Relaxed structures: Fm-3m Cu(100) on P-421m BaTe3(001)

10 cells of Cu(100) on 1 of BaTe3(001), with [021] along [100]; the film is strained by −0.1% and −0.1% in the plane and +0.2% along its normal. The learned potential PET-MAD placed the film on the substrate, for up to three pairs of terminations. DFT then relaxed up to 6 Å on each side of the interface, with the rest of the substrate held and the rest of the film rigid, and the same atoms of each slab alone.

The interface (10 Ba, 70 Cu and 30 Te atoms), relaxed in r2SCAN+rVV10:
110
Lattice="7.9709 0 0 0 7.9709 0 0 0 48" pbc="T T F"
Te 6.367 2.402 6.857
Te 1.576 5.581 6.859
Te 7.957 3.99 8.508
Ba 7.967 0.017 8.943
Ba 3.975 4.002 8.944
Te 3.991 0.011 9.714
Te 2.314 1.675 11.207
Te 6.323 2.346 11.249
Te 1.638 5.632 11.248
Te 5.655 6.306 11.205
Te 0 3.985 12.873
Ba 0 0 13.41
Ba 3.985 3.985 13.41
Te 3.985 0 13.948
Te 2.385 1.601 15.608
Te 6.37 2.385 15.639
Te 1.601 5.586 15.639
Te 5.586 6.37 15.608
Te 0 3.985 17.299
Ba 0 0 17.837
Ba 3.985 3.985 17.837
Te 3.985 0 18.374
Te 2.385 1.601 20.034
Te 5.586 6.37 20.034
Te 6.37 2.385 20.066
Te 1.601 5.586 20.066
Te 0 3.985 21.726
Ba 0 0 22.263
Ba 3.985 3.985 22.263
Te 3.985 0 22.8
Te 6.286 2.268 24.31
Te 2.385 1.619 24.505
Te 5.659 6.426 24.453
Te 1.678 5.707 24.618
Te 7.965 3.834 25.863
Ba 4.234 4.056 26.531
Ba 0.072 0.22 26.862
Te 5.247 1.5 28.593
Te 1.767 3.345 28.733
Te 6.48 5.479 28.708
Cu 5.83 3.454 30.438
Cu 3.51 2.604 30.505
Cu 0.195 4.299 30.527
Cu 4.221 0.203 30.58
Cu 6.69 1.078 30.621
Cu 1.067 1.763 30.595
Cu 2.634 5.043 30.573
Cu 7.489 6.739 30.642
Cu 4.956 5.845 30.651
Cu 1.875 7.408 30.679
Cu 5.052 1.888 32.344
Cu 1.855 3.432 32.331
Cu 6.626 5.017 32.346
Cu 0.262 0.284 32.384
Cu 2.685 1.059 32.388
Cu 7.438 2.677 32.364
Cu 4.238 4.215 32.363
Cu 1.049 5.816 32.4
Cu 3.449 6.613 32.374
Cu 5.833 7.448 32.405
Cu 4.248 0.263 34.182
Cu 6.635 1.065 34.185
Cu 1.065 1.855 34.178
Cu 3.451 2.653 34.181
Cu 5.841 3.449 34.188
Cu 0.265 4.234 34.18
Cu 2.654 5.032 34.18
Cu 5.046 5.832 34.178
Cu 7.434 6.631 34.175
Cu 1.857 7.432 34.187
Cu 0.263 0.258 35.993
Cu 2.654 1.055 35.993
Cu 5.045 1.852 35.993
Cu 7.437 2.649 35.993
Cu 1.857 3.446 35.993
Cu 4.248 4.243 35.993
Cu 6.639 5.04 35.993
Cu 1.06 5.837 35.993
Cu 3.451 6.634 35.993
Cu 5.842 7.431 35.993
Cu 4.249 0.259 37.75
Cu 6.64 1.056 37.75
Cu 1.06 1.853 37.75
Cu 3.451 2.65 37.75
Cu 5.843 3.447 37.75
Cu 0.263 4.244 37.75
Cu 2.654 5.041 37.75
Cu 5.046 5.838 37.75
Cu 7.437 6.636 37.75
Cu 1.857 7.433 37.75
Cu 0.262 0.257 39.531
Cu 2.653 1.054 39.531
Cu 5.044 1.851 39.531
Cu 7.435 2.648 39.531
Cu 1.856 3.446 39.531
Cu 4.247 4.243 39.531
Cu 6.638 5.04 39.531
Cu 1.059 5.837 39.531
Cu 3.45 6.634 39.531
Cu 5.841 7.431 39.531
Cu 4.246 0.258 41.252
Cu 6.638 1.055 41.252
Cu 1.058 1.852 41.252
Cu 3.449 2.649 41.252
Cu 5.841 3.446 41.252
Cu 0.261 4.243 41.252
Cu 2.652 5.04 41.252
Cu 5.043 5.837 41.252
Cu 7.435 6.634 41.252
Cu 1.855 7.431 41.252

The slab of P-421m BaTe3(001) alone (10 Ba and 30 Te atoms), relaxed in r2SCAN+rVV10:
40
Lattice="7.9709 0 0 0 7.9709 0 0 0 35.84" pbc="T T F"
Te 6.367 2.402 6.938
Te 1.576 5.581 6.939
Te 7.957 3.99 8.588
Ba 7.967 0.017 9.023
Ba 3.975 4.002 9.024
Te 3.991 0.011 9.794
Te 2.314 1.675 11.287
Te 6.323 2.346 11.33
Te 1.638 5.632 11.328
Te 5.655 6.306 11.285
Te 0 3.985 12.953
Ba 0 0 13.49
Ba 3.985 3.985 13.49
Te 3.985 0 14.028
Te 2.385 1.601 15.688
Te 6.37 2.385 15.72
Te 1.601 5.586 15.72
Te 5.586 6.37 15.688
Te 0 3.985 17.38
Ba 0 0 17.917
Ba 3.985 3.985 17.917
Te 3.985 0 18.454
Te 2.385 1.601 20.114
Te 6.37 2.385 20.146
Te 1.601 5.586 20.146
Te 5.586 6.37 20.114
Te 0 3.985 21.806
Ba 0 0 22.343
Ba 3.985 3.985 22.343
Te 3.985 0 22.881
Te 2.368 1.614 24.506
Te 5.602 6.351 24.503
Te 6.323 2.337 24.609
Te 1.642 5.628 24.622
Te 7.968 3.975 26.123
Ba 7.965 0.002 26.865
Ba 3.991 3.983 26.864
Te 3.99 7.966 27.294
Te 2.386 1.6 28.9
Te 5.59 6.364 28.905

The strained slab of Fm-3m Cu(100) alone (70 Cu atoms), relaxed in r2SCAN+rVV10:
70
Lattice="7.9709 0 0 0 7.9709 0 0 0 24" pbc="T T F"
Cu 4.258 0.26 6.637
Cu 6.65 1.057 6.637
Cu 1.07 1.854 6.637
Cu 3.461 2.651 6.637
Cu 5.852 3.447 6.637
Cu 0.272 4.245 6.637
Cu 2.664 5.042 6.637
Cu 5.056 5.839 6.637
Cu 7.446 6.636 6.637
Cu 1.867 7.434 6.636
Cu 0.273 0.26 8.371
Cu 2.664 1.057 8.371
Cu 5.055 1.854 8.371
Cu 7.446 2.651 8.371
Cu 1.867 3.448 8.371
Cu 4.258 4.245 8.371
Cu 6.65 5.042 8.371
Cu 1.07 5.84 8.37
Cu 3.461 6.637 8.37
Cu 5.852 7.433 8.371
Cu 4.258 0.259 10.19
Cu 6.65 1.056 10.19
Cu 1.07 1.854 10.19
Cu 3.461 2.651 10.19
Cu 5.853 3.448 10.19
Cu 0.273 4.245 10.19
Cu 2.664 5.043 10.19
Cu 5.055 5.839 10.189
Cu 7.447 6.636 10.19
Cu 1.867 7.433 10.19
Cu 0.273 0.259 12.001
Cu 2.664 1.056 12.001
Cu 5.056 1.853 12.001
Cu 7.447 2.651 12.001
Cu 1.867 3.448 12.001
Cu 4.258 4.245 12.001
Cu 6.65 5.042 12.001
Cu 1.07 5.839 12.001
Cu 3.461 6.636 12.001
Cu 5.853 7.433 12.001
Cu 4.259 0.261 13.758
Cu 6.65 1.058 13.758
Cu 1.07 1.855 13.758
Cu 3.462 2.652 13.758
Cu 5.853 3.449 13.758
Cu 0.273 4.246 13.758
Cu 2.665 5.043 13.758
Cu 5.056 5.84 13.758
Cu 7.447 6.637 13.758
Cu 1.867 7.434 13.758
Cu 0.272 0.259 15.539
Cu 2.663 1.056 15.539
Cu 5.054 1.853 15.539
Cu 7.446 2.65 15.539
Cu 1.866 3.447 15.539
Cu 4.257 4.244 15.539
Cu 6.648 5.041 15.539
Cu 1.069 5.838 15.539
Cu 3.46 6.636 15.539
Cu 5.851 7.433 15.539
Cu 4.257 0.259 17.26
Cu 6.648 1.056 17.26
Cu 1.068 1.853 17.26
Cu 3.459 2.651 17.26
Cu 5.851 3.448 17.26
Cu 0.271 4.245 17.26
Cu 2.662 5.042 17.26
Cu 5.054 5.839 17.26
Cu 7.445 6.636 17.26
Cu 1.865 7.433 17.26
